Relaxed structures: P-6m2 WN(0001) on Pnma TiSi(210)

14 cells of WN(0001) on 2 of TiSi(210), with [10-10] along [001]; the film is strained by +1.2% and −2.2% in the plane and +0.5% along its normal. The learned potential PET-MAD placed the film on the substrate, for up to three pairs of terminations. DFT then relaxed up to 6 Å on each side of the interface, with the rest of the substrate held and the rest of the film rigid, and the same atoms of each slab alone.

The interface (56 N, 40 Si, 40 Ti and 56 W atoms), relaxed in r2SCAN+rVV10:
192
Lattice="4.9881 0 0 0 19.4799 0 0 0 35.84" pbc="T T F"
Si 0.737 1.668 6.684
Si 1.755 6.538 6.684
Si 0.737 11.408 6.684
Si 1.755 16.278 6.684
Ti 1.88 4.033 7.124
Ti 0.613 8.901 7.122
Ti 1.88 13.773 7.124
Ti 0.613 18.641 7.122
Si 4.323 3.433 7.397
Si 3.159 8.303 7.396
Si 4.323 13.173 7.397
Si 3.159 18.043 7.396
Ti 3.141 1.139 7.541
Ti 4.34 6.01 7.543
Ti 3.141 10.879 7.541
Ti 4.34 15.75 7.543
Si 0.66 4.338 9.267
Si 1.832 9.208 9.265
Si 0.66 14.078 9.267
Si 1.832 18.948 9.265
Ti 0.654 1.777 9.353
Ti 1.839 6.647 9.353
Ti 0.654 11.517 9.353
Ti 1.839 16.387 9.353
Ti 3.108 3.752 9.863
Ti 4.372 8.623 9.864
Ti 3.108 13.492 9.863
Ti 4.372 18.363 9.864
Si 3.243 1.203 10.043
Si 4.238 6.073 10.044
Si 3.243 10.943 10.043
Si 4.238 15.813 10.044
Si 1.772 2.121 11.658
Si 0.722 6.991 11.658
Si 1.772 11.861 11.658
Si 0.722 16.731 11.658
Ti 0.639 4.425 11.805
Ti 1.855 9.295 11.805
Ti 0.639 14.165 11.805
Ti 1.855 19.035 11.805
Ti 4.349 1.549 12.296
Ti 3.133 6.419 12.296
Ti 4.349 11.289 12.296
Ti 3.133 16.159 12.296
Si 3.214 3.863 12.422
Si 4.253 18.473 12.445
Si 4.282 8.724 12.456
Si 3.213 13.588 12.473
Si 1.802 4.823 14.086
Si 0.764 9.664 14.107
Si 1.735 14.519 14.108
Ti 0.538 16.825 14.138
Si 0.675 19.402 14.132
Ti 1.854 2.248 14.151
Ti 0.669 7.124 14.273
Ti 1.92 11.988 14.32
Ti 4.374 4.281 14.689
Si 4.235 1.686 14.794
Si 3.197 6.569 14.837
Ti 3.178 9.118 14.769
Ti 4.334 13.995 14.827
Si 3.111 16.296 14.791
Ti 3.075 18.887 14.776
Si 4.394 11.417 14.9
Si 0.752 2.665 16.307
Si 1.571 17.326 16.298
Ti 2.071 4.886 16.7
Ti 0.714 9.757 16.703
Ti 1.87 14.739 16.707
Si 0.786 12.341 16.786
Ti 0.308 0.148 16.857
Ti 4.48 6.883 16.923
Ti 3.156 2.247 16.988
Si 1.865 7.353 16.951
Ti 4.102 16.825 16.989
Ti 3.212 11.675 17.082
Si 4.565 4.438 17.263
Si 3.267 9.117 17.267
Si 4.358 14.212 17.409
Si 2.788 19.15 17.456
W 1.194 16.948 18.62
W 0.916 2.752 18.703
W 0.892 5.622 19.294
W 3.39 7.144 19.295
W 1.032 8.51 19.261
W 1.059 11.357 19.279
W 3.615 1.467 19.44
W 3.354 4.255 19.377
W 3.56 12.825 19.427
W 1.057 14.21 19.417
W 1.187 0.112 19.494
W 3.577 9.999 19.452
W 3.586 15.541 19.457
W 3.747 18.182 19.514
N 2.621 5.743 20.804
N 0.125 7.136 20.777
N 2.651 8.538 20.816
N 0.234 9.936 20.808
N 2.769 0.134 20.933
N 0.234 1.55 20.936
N 0.158 4.371 20.907
N 2.666 11.351 20.85
N 0.199 12.704 20.853
N 2.673 14.124 20.907
N 2.725 2.937 20.956
N 0.22 15.466 20.99
N 2.777 16.863 21.017
N 0.274 18.27 21.016
W 1.033 2.976 22.21
W 0.986 5.766 22.241
W 3.51 7.132 22.219
W 0.997 8.52 22.212
W 1.023 11.295 22.236
W 1.058 0.195 22.326
W 3.585 1.568 22.295
W 3.541 4.365 22.273
W 3.543 9.911 22.275
W 3.547 12.7 22.272
W 1.033 14.061 22.297
W 3.576 15.468 22.327
W 1.086 16.861 22.256
W 3.602 18.257 22.331
N 2.717 0.181 23.713
N 0.223 1.578 23.729
N 2.701 2.962 23.731
N 0.203 4.364 23.705
N 2.684 5.751 23.697
N 0.199 7.144 23.712
N 2.689 8.523 23.706
N 0.202 9.911 23.708
N 2.697 11.294 23.722
N 0.207 12.678 23.718
N 2.704 14.074 23.719
N 0.23 15.469 23.736
N 2.714 16.87 23.75
N 0.233 18.261 23.741
W 1.07 0.172 25.153
W 3.564 1.563 25.153
W 1.07 2.955 25.153
W 3.564 4.346 25.153
W 1.07 5.738 25.153
W 3.564 7.129 25.153
W 1.07 8.521 25.153
W 3.564 9.912 25.153
W 1.07 11.303 25.153
W 3.564 12.695 25.153
W 1.07 14.086 25.153
W 3.564 15.478 25.153
W 1.07 16.869 25.153
W 3.564 18.261 25.153
N 2.713 0.172 26.527
N 0.219 1.563 26.527
N 2.713 2.954 26.527
N 0.219 4.346 26.527
N 2.713 5.737 26.527
N 0.219 7.129 26.527
N 2.713 8.52 26.527
N 0.219 9.911 26.527
N 2.713 11.303 26.527
N 0.219 12.694 26.527
N 2.713 14.086 26.527
N 0.219 15.477 26.527
N 2.713 16.869 26.527
N 0.219 18.26 26.527
W 1.028 0.172 28.064
W 3.522 1.564 28.064
W 1.028 2.955 28.064
W 3.522 4.347 28.064
W 1.028 5.738 28.064
W 3.522 7.129 28.064
W 1.028 8.521 28.064
W 3.522 9.912 28.064
W 1.028 11.304 28.064
W 3.522 12.695 28.064
W 1.028 14.086 28.064
W 3.522 15.478 28.064
W 1.028 16.869 28.064
W 3.522 18.261 28.064
N 2.662 0.174 29.197
N 0.168 1.565 29.197
N 2.662 2.957 29.197
N 0.168 4.348 29.197
N 2.662 5.739 29.197
N 0.168 7.131 29.197
N 2.662 8.522 29.197
N 0.168 9.914 29.197
N 2.662 11.305 29.197
N 0.168 12.697 29.197
N 2.662 14.088 29.197
N 0.168 15.479 29.197
N 2.662 16.871 29.197
N 0.168 18.262 29.197

The strained slab of P-6m2 WN(0001) alone (56 N and 56 W atoms), relaxed in r2SCAN+rVV10:
112
Lattice="4.9881 0 0 0 19.4799 0 0 0 23.04" pbc="T T F"
W 1.055 0.151 6.614
W 3.549 1.543 6.614
W 1.055 2.934 6.614
W 3.549 4.325 6.614
W 1.055 5.717 6.614
W 3.549 7.108 6.614
W 1.055 8.5 6.614
W 3.549 9.891 6.614
W 1.055 11.282 6.614
W 3.549 12.674 6.614
W 1.055 14.065 6.614
W 3.549 15.457 6.614
W 1.055 16.848 6.614
W 3.549 18.24 6.614
N 2.663 0.151 8.043
N 0.169 1.543 8.043
N 2.663 2.934 8.043
N 0.169 4.325 8.043
N 2.663 5.717 8.043
N 0.169 7.108 8.043
N 2.663 8.5 8.043
N 0.169 9.891 8.043
N 2.663 11.283 8.043
N 0.169 12.674 8.043
N 2.663 14.065 8.043
N 0.169 15.457 8.043
N 2.663 16.848 8.043
N 0.169 18.24 8.043
W 1.021 0.151 9.453
W 3.515 1.542 9.453
W 1.021 2.934 9.453
W 3.515 4.325 9.453
W 1.021 5.717 9.453
W 3.515 7.108 9.453
W 1.021 8.5 9.453
W 3.515 9.891 9.453
W 1.021 11.282 9.453
W 3.515 12.674 9.454
W 1.021 14.065 9.453
W 3.515 15.457 9.453
W 1.021 16.848 9.453
W 3.515 18.24 9.454
N 2.68 0.151 10.922
N 0.186 1.543 10.922
N 2.68 2.934 10.922
N 0.186 4.325 10.922
N 2.68 5.717 10.922
N 0.186 7.108 10.922
N 2.68 8.5 10.922
N 0.186 9.891 10.922
N 2.68 11.282 10.922
N 0.186 12.674 10.922
N 2.68 14.065 10.922
N 0.186 15.457 10.922
N 2.68 16.848 10.922
N 0.186 18.24 10.922
W 1.045 0.151 12.347
W 3.539 1.542 12.347
W 1.045 2.934 12.347
W 3.539 4.325 12.347
W 1.045 5.717 12.347
W 3.539 7.108 12.347
W 1.045 8.499 12.347
W 3.539 9.891 12.347
W 1.045 11.282 12.347
W 3.539 12.674 12.347
W 1.045 14.065 12.347
W 3.539 15.457 12.347
W 1.045 16.848 12.347
W 3.539 18.239 12.347
N 2.688 0.15 13.721
N 0.194 1.542 13.721
N 2.688 2.933 13.721
N 0.194 4.325 13.721
N 2.688 5.716 13.721
N 0.194 7.108 13.721
N 2.688 8.499 13.721
N 0.194 9.89 13.721
N 2.688 11.282 13.721
N 0.194 12.673 13.721
N 2.688 14.065 13.721
N 0.194 15.456 13.721
N 2.688 16.848 13.721
N 0.194 18.239 13.721
W 1.003 0.151 15.257
W 3.497 1.543 15.257
W 1.003 2.934 15.257
W 3.497 4.326 15.257
W 1.003 5.717 15.257
W 3.497 7.108 15.257
W 1.003 8.5 15.257
W 3.497 9.891 15.257
W 1.003 11.283 15.257
W 3.497 12.674 15.257
W 1.003 14.066 15.257
W 3.497 15.457 15.257
W 1.003 16.848 15.257
W 3.497 18.24 15.257
N 2.637 0.153 16.39
N 0.143 1.544 16.39
N 2.637 2.936 16.39
N 0.143 4.327 16.39
N 2.637 5.718 16.39
N 0.143 7.11 16.39
N 2.637 8.501 16.39
N 0.143 9.893 16.39
N 2.637 11.284 16.39
N 0.143 12.676 16.39
N 2.637 14.067 16.39
N 0.143 15.458 16.39
N 2.637 16.85 16.39
N 0.143 18.241 16.39
